Relaxed structures: C2/m SrBi2O4(100) on Fd-3m Si(110)

3 cells of SrBi2O4(100) on 4 of Si(110), with [011] along [1-10]; the film is strained by +3.9% and +2.2% in the plane and −2.0% along its normal. The learned potential PET-MAD placed the film on the substrate, for up to three pairs of terminations. DFT then relaxed up to 6 Å on each side of the interface, with the rest of the substrate held and the rest of the film rigid, and the same atoms of each slab alone.

The interface (24 Bi, 8 H, 48 O, 96 Si and 12 Sr atoms), relaxed in r2SCAN+rVV10:
188
Lattice="7.6806 0 0 0 10.862 0 0 0 56" pbc="T T F"
H 0.008 2.223 7.482
H 3.848 2.223 7.482
H 1.932 4.58 7.482
H 5.772 4.58 7.482
H 0.008 7.654 7.482
H 3.848 7.654 7.482
H 1.932 10.011 7.482
H 5.772 10.011 7.482
Si 1.927 0.02 8.698
Si 5.768 0.02 8.698
Si 0.008 1.355 8.699
Si 3.849 1.355 8.699
Si 1.927 5.451 8.698
Si 5.768 5.451 8.698
Si 0.008 6.786 8.699
Si 3.849 6.786 8.699
Si 0.006 2.723 10.598
Si 3.846 2.723 10.598
Si 1.927 4.077 10.597
Si 5.767 4.077 10.597
Si 0.006 8.154 10.598
Si 3.846 8.154 10.598
Si 1.927 9.508 10.597
Si 5.767 9.508 10.597
Si 1.922 0.004 12.512
Si 5.763 0.004 12.512
Si 0.004 1.359 12.511
Si 3.844 1.359 12.511
Si 1.922 5.435 12.512
Si 5.763 5.435 12.512
Si 0.004 6.79 12.511
Si 3.844 6.79 12.511
Si 0 2.716 14.425
Si 3.84 2.716 14.425
Si 1.92 4.073 14.425
Si 5.76 4.073 14.425
Si 0 8.146 14.425
Si 3.84 8.146 14.425
Si 1.92 9.504 14.425
Si 5.76 9.504 14.425
Si 1.92 0 16.345
Si 5.76 0 16.345
Si 0 1.358 16.345
Si 3.84 1.358 16.345
Si 1.92 5.431 16.345
Si 5.76 5.431 16.345
Si 0 6.789 16.345
Si 3.84 6.789 16.345
Si 0 2.716 18.265
Si 3.84 2.716 18.265
Si 1.92 4.073 18.265
Si 5.76 4.073 18.265
Si 0 8.146 18.265
Si 3.84 8.146 18.265
Si 1.92 9.504 18.265
Si 5.76 9.504 18.265
Si 1.92 0 20.186
Si 5.76 0 20.186
Si 0 1.358 20.186
Si 3.84 1.358 20.186
Si 1.92 5.431 20.186
Si 5.76 5.431 20.186
Si 0 6.789 20.186
Si 3.84 6.789 20.186
Si 0 2.716 22.106
Si 3.84 2.716 22.106
Si 1.92 4.073 22.106
Si 5.76 4.073 22.106
Si 0 8.146 22.106
Si 3.84 8.146 22.106
Si 1.92 9.504 22.106
Si 5.76 9.504 22.106
Si 1.92 0 24.026
Si 5.76 0 24.026
Si 0 1.358 24.026
Si 3.84 1.358 24.026
Si 1.92 5.431 24.026
Si 5.76 5.431 24.026
Si 0 6.789 24.026
Si 3.84 6.789 24.026
Si 3.83 2.724 25.944
Si 1.906 4.071 25.946
Si 5.767 4.058 25.941
Si 0.005 8.158 25.946
Si 3.841 8.163 25.937
Si 0.002 2.694 25.983
Si 1.921 9.529 25.972
Si 5.765 9.524 25.958
Si 3.842 6.7 27.813
Si 7.679 6.702 27.839
Si 1.883 0.015 27.909
Si 5.776 0.043 27.861
Si 3.828 1.336 27.883
Si 1.927 5.368 27.901
Si 5.755 5.366 27.886
Si 7.677 1.417 27.989
Si 3.873 3.136 29.336
Si 3.847 8.456 29.276
Si 7.65 8.493 29.262
Si 5.835 4.212 29.934
Si 1.913 9.58 29.903
Si 5.728 9.672 29.881
Si 0.019 2.753 29.96
Si 1.924 4.213 29.951
O 7.631 2.043 31.447
Bi 1.765 0.9 32.508
Bi 4.104 4.7 32.728
Bi 6.712 8.215 32.727
Bi 5.738 0.669 32.886
Bi 0.686 4.579 33.045
O 4.923 6.823 33.014
O 7.611 10.513 32.96
O 2.201 3.079 33.079
Bi 3.168 8.084 33.16
O 5.067 9.488 33.293
O 2.353 5.928 33.351
O 2.27 0.466 34.463
O 4.791 4.216 34.573
O 7.392 7.794 34.577
O 5.875 0.956 34.89
O 0.539 4.362 35.047
O 3.211 8.075 35.152
Sr 2.586 3.013 35.699
Sr 0.099 10.3 35.684
Sr 5.18 6.649 35.763
Sr 1.266 6.683 36.133
Sr 3.867 10.357 36.091
Sr 6.329 3.1 36.156
O 0.68 1.687 36.778
O 3.236 5.291 36.783
O 5.819 8.961 36.779
O 4.206 1.899 37.274
O 6.766 5.52 37.274
O 1.646 9.14 37.274
Bi 0.689 1.699 38.789
Bi 3.249 5.32 38.789
Bi 5.809 8.941 38.789
O 6.551 0.259 38.868
O 6.601 2.929 38.91
O 1.431 3.88 38.868
O 1.481 6.55 38.91
O 3.991 7.5 38.868
O 4.041 10.17 38.91
Bi 4.808 1.474 39.173
Bi 7.368 5.095 39.173
Bi 2.248 8.715 39.173
Bi 2.316 3.252 42.031
Bi 4.876 6.872 42.031
Bi 7.436 10.493 42.031
O 5.694 0.848 42.338
O 0.525 1.8 42.295
O 0.574 4.468 42.338
O 3.086 5.42 42.295
O 3.134 8.089 42.338
O 5.646 9.041 42.295
Bi 6.435 3.023 42.414
Bi 1.314 6.643 42.414
Bi 3.875 10.264 42.414
O 2.917 2.827 43.929
O 5.477 6.448 43.929
O 0.357 10.069 43.929
O 6.451 3.02 44.428
O 1.331 6.641 44.428
O 3.891 10.262 44.428
Sr 0.743 1.636 45.104
Sr 3.303 5.257 45.104
Sr 5.863 8.878 45.104
Sr 4.497 1.692 45.483
Sr 7.057 5.312 45.483
Sr 1.936 8.933 45.483
O 6.485 0.29 46.182
O 1.365 3.911 46.182
O 3.925 7.532 46.182
O 2.332 0.515 46.624
O 4.892 4.136 46.624
O 7.453 7.756 46.624
Bi 6.436 0.321 48.191
O 7.195 2.502 48.2
Bi 1.316 3.942 48.191
O 2.075 6.123 48.2
Bi 3.876 7.563 48.191
O 4.635 9.744 48.2
O 4.683 1.564 48.252
O 7.244 5.184 48.252
O 2.123 8.805 48.252
Bi 2.906 0.102 48.515
Bi 5.467 3.722 48.515
Bi 0.346 7.343 48.515

The strained slab of C2/m SrBi2O4(100) alone (24 Bi, 48 O and 12 Sr atoms), relaxed in r2SCAN+rVV10:
84
Lattice="7.6806 0 0 0 10.862 0 0 0 30.24" pbc="T T F"
Bi 1.647 0.988 7.2
Bi 4.207 4.608 7.2
Bi 6.767 8.229 7.2
Bi 5.808 0.76 7.546
O 7.609 2.202 7.541
O 2.443 3.14 7.488
Bi 0.687 4.38 7.546
O 2.488 5.822 7.541
O 5.003 6.76 7.488
Bi 3.248 8.001 7.546
O 5.048 9.443 7.541
O 7.563 10.381 7.488
O 2.242 0.567 9.081
O 4.802 4.188 9.081
O 7.362 7.808 9.081
O 5.763 0.793 9.548
O 0.642 4.413 9.548
O 3.202 8.034 9.548
Sr 2.63 3.011 10.235
Sr 5.19 6.632 10.235
Sr 0.069 10.253 10.235
Sr 6.384 3.067 10.627
Sr 1.264 6.688 10.627
Sr 3.824 10.309 10.627
O 0.68 1.678 11.299
O 3.241 5.299 11.299
O 5.801 8.919 11.299
O 4.209 1.881 11.79
O 6.769 5.502 11.79
O 1.649 9.123 11.79
Bi 0.692 1.682 13.305
Bi 3.252 5.302 13.305
Bi 5.812 8.923 13.305
O 6.554 0.241 13.385
O 6.604 2.912 13.426
O 1.434 3.862 13.385
O 1.484 6.532 13.426
O 3.994 7.483 13.385
O 4.044 10.153 13.426
Bi 4.811 1.456 13.69
Bi 7.371 5.077 13.69
Bi 2.25 8.698 13.69
Bi 2.318 3.234 16.548
Bi 4.879 6.855 16.548
Bi 7.439 10.475 16.548
O 0.528 1.782 16.812
O 3.088 5.403 16.812
O 5.649 9.023 16.812
O 5.697 0.83 16.854
Bi 6.438 3.005 16.93
O 0.576 4.451 16.854
Bi 1.317 6.626 16.93
O 3.137 8.071 16.854
Bi 3.877 10.246 16.93
O 2.92 2.81 18.445
O 5.48 6.43 18.445
O 0.36 10.051 18.445
O 6.454 3.003 18.945
O 1.334 6.623 18.945
O 3.894 10.244 18.945
Sr 0.746 1.619 19.621
Sr 3.306 5.239 19.621
Sr 5.866 8.86 19.621
Sr 4.499 1.674 20
Sr 7.059 5.295 20
Sr 1.939 8.915 20
O 6.488 0.273 20.698
O 1.368 3.893 20.698
O 3.928 7.514 20.698
O 2.335 0.497 21.14
O 4.895 4.118 21.14
O 7.455 7.739 21.14
Bi 6.439 0.304 22.707
O 7.198 2.485 22.717
Bi 1.319 3.925 22.707
O 2.078 6.106 22.717
Bi 3.879 7.545 22.707
O 4.638 9.726 22.717
O 4.686 1.546 22.768
O 7.246 5.167 22.768
O 2.126 8.788 22.768
Bi 2.909 0.084 23.032
Bi 5.47 3.705 23.032
Bi 0.349 7.325 23.032
